Relaxed crystal structures

Co10GeB3 (Fm-3m), relaxed in r2SCAN:
{"group": "Fm-3m", "cell": {"a": 10.333}, "sites": [["Co", "32f", 0.3803, 0.3803, 0.3803], ["Co", "48h", 0, 0.1675, 0.1675], ["Ge", "8c", 0.25, 0.25, 0.25], ["B", "24e", 0.2796, 0, 0]]}

Co4GeSi3 (R3), relaxed in r2SCAN:
{"group": "R3", "cell": {"a": 6.253, "c": 7.714}, "sites": [["Co", "3a", 0, 0, 0.142], ["Co", "9b", 0.3548, 0.4273, 0.2777], ["Ge", "3a", 0, 0, 0.8382], ["Si", "9b", 0.9565, 0.2246, 0.3803]]}

CoBeB (Pna21), relaxed in r2SCAN:
{"group": "Pna2_1", "cell": {"a": 4.861, "b": 3.745, "c": 5.064}, "sites": [["Co", "4a", 0.9788, 0.6295, 0.25], ["B", "4a", 0.3189, 0.3847, 0.0513], ["Be", "4a", 0.3282, 0.3775, 0.4301]]}

CoBeB (P21/m), relaxed in r2SCAN:
{"group": "P2_1/m", "cell": {"a": 5.587, "b": 4.75, "c": 3.478, "beta": 84.49}, "sites": [["Co", "2e", 0.953, 0.25, 0.5164], ["Co", "2e", 0.5036, 0.25, 0.8796], ["B", "4f", 0.3353, 0.0606, 0.4437], ["Be", "4f", 0.822, -0.0045, 0.0263]]}

CoBeB (Cc), relaxed in r2SCAN:
{"group": "Cc", "cell": {"a": 3.91, "b": 6.707, "c": 7.173, "beta": 104.41}, "sites": [["Co", "4a", 0, 0.0361, 0], ["Co", "4a", 0.0791, 0.3751, 0.1808], ["Be", "4a", 0.0001, 0.2968, 0.5079], ["Be", "4a", 0.4203, 0.1284, 0.3583], ["B", "4a", 0.1179, 0.1187, 0.7551], ["B", "4a", 0.3787, 0.3786, 0.7536]]}

Co4Ge5 (P-4c2), no spin, relaxed in r2SCAN:
{"group": "P-4c2", "cell": {"a": 5.307, "c": 17.501}, "sites": [["Co", "2c", 0, 0, 0], ["Co", "2a", 0, 0, 0.25], ["Co", "4h", 0.5, 0.5, 0.1373], ["Co", "4i", 0, 0.5, 0.0547], ["Co", "4i", 0, 0.5, 0.3242], ["Ge", "4e", 0.3184, 0.3184, 0.25], ["Ge", "8j", 0.3393, 0.2019, 0.0554], ["Ge", "8j", 0.1472, 0.2286, 0.645]]}

Co3GaGe3 (F222), relaxed in r2SCAN:
{"group": "F222", "cell": {"a": 7.578, "b": 7.555, "c": 13.398}, "sites": [["Co", "4a", 0, 0, 0], ["Co", "4d", 0.25, 0.25, 0.75], ["Co", "8g", 0, 0, 0.3422], ["Co", "8h", 0.25, 0.25, 0.1016], ["Ga", "8e", 0.3228, 0, 0], ["Ge", "8i", 0.25, 0.0705, 0.25], ["Ge", "16k", 0.0491, 0.7968, 0.1233]]}

Co3GaGe3 (C2), relaxed in r2SCAN:
{"group": "I2", "cell": {"a": 5.377, "b": 13.394, "c": 5.3, "beta": 89.98}, "sites": [["Co", "2a", 0, 0.012, 0], ["Co", "2a", 0, 0.3247, 0], ["Co", "2a", 0, 0.6544, 0], ["Co", "2b", 0.5, 0.0815, 0], ["Co", "2b", 0.5, 0.396, 0], ["Co", "2b", 0.5, 0.7633, 0], ["Ga", "4c", 0.2854, 0.0115, 0.3521], ["Ge", "4c", 0.3436, 0.2603, 0.2121], ["Ge", "4c", 0.8406, 0.1515, 0.2107], ["Ge", "4c", 0.7914, 0.4048, 0.3378]]}

Co3GaGe3 (P-1), relaxed in r2SCAN:
{"group": "P-1", "cell": {"a": 5.308, "b": 5.365, "c": 7.666, "alpha": 68.83, "beta": 70.74, "gamma": 89.99}, "sites": [["Co", "2i", 0.883, 0.63, 0.2423], ["Co", "2i", 0.1763, 0.941, 0.6174], ["Co", "2i", 0.5564, 0.3067, 0.8902], ["Ga", "2i", 0.5374, 0.2244, 0.6082], ["Ge", "2i", 0.8507, 0.6503, 0.6036], ["Ge", "2i", 0.1587, 0.042, 0.1029], ["Ge", "2i", 0.7308, 0.3522, 0.1132]]}

Co4Ge5 (P-4c2), relaxed in r2SCAN:
{"group": "P-4c2", "cell": {"a": 5.311, "c": 17.513}, "sites": [["Co", "2c", 0, 0, 0], ["Co", "2a", 0, 0, 0.25], ["Co", "4h", 0.5, 0.5, 0.1373], ["Co", "4i", 0, 0.5, 0.0548], ["Co", "4i", 0, 0.5, 0.3243], ["Ge", "4e", 0.3182, 0.3182, 0.25], ["Ge", "8j", 0.3398, 0.2025, 0.0553], ["Ge", "8j", 0.1468, 0.2287, 0.6451]]}

Co4Ge5 (Pnma), relaxed in r2SCAN:
{"group": "Pnma", "cell": {"a": 5.474, "b": 15.061, "c": 6.085}, "sites": [["Co", "8d", 0.0051, 0.0499, 0.1974], ["Co", "8d", -0.0031, 0.646, 0.1916], ["Ge", "4c", 0.2071, 0.25, 0.5843], ["Ge", "8d", 0.1931, 0.0493, 0.5568], ["Ge", "8d", 0.1992, 0.661, 0.5859]]}

Co4Ge5 (C2/m), relaxed in r2SCAN:
{"group": "C2/m", "cell": {"a": 11.361, "b": 18.551, "c": 4.85, "beta": 103.23}, "sites": [["Co", "2a", 0, 0, 0], ["Co", "4g", 0, 0.1999, 0], ["Co", "4g", 0, 0.4005, 0], ["Co", "2c", 0, 0, 0.5], ["Co", "4i", 0.2099, 0, 0.3478], ["Co", "8j", 0.2155, 0.2002, 0.3493], ["Co", "8j", 0.2107, 0.4, 0.3457], ["Ge", "4i", 0.1853, 0, 0.8454], ["Ge", "8j", 0.1759, 0.2, 0.8315], ["Ge", "8j", 0.1742, 0.3984, 0.8299], ["Ge", "4i", 0.4401, 0, 0.6884], ["Ge", "8j", 0.4417, 0.2, 0.6923], ["Ge", "8j", 0.4335, 0.3967, 0.7006]]}
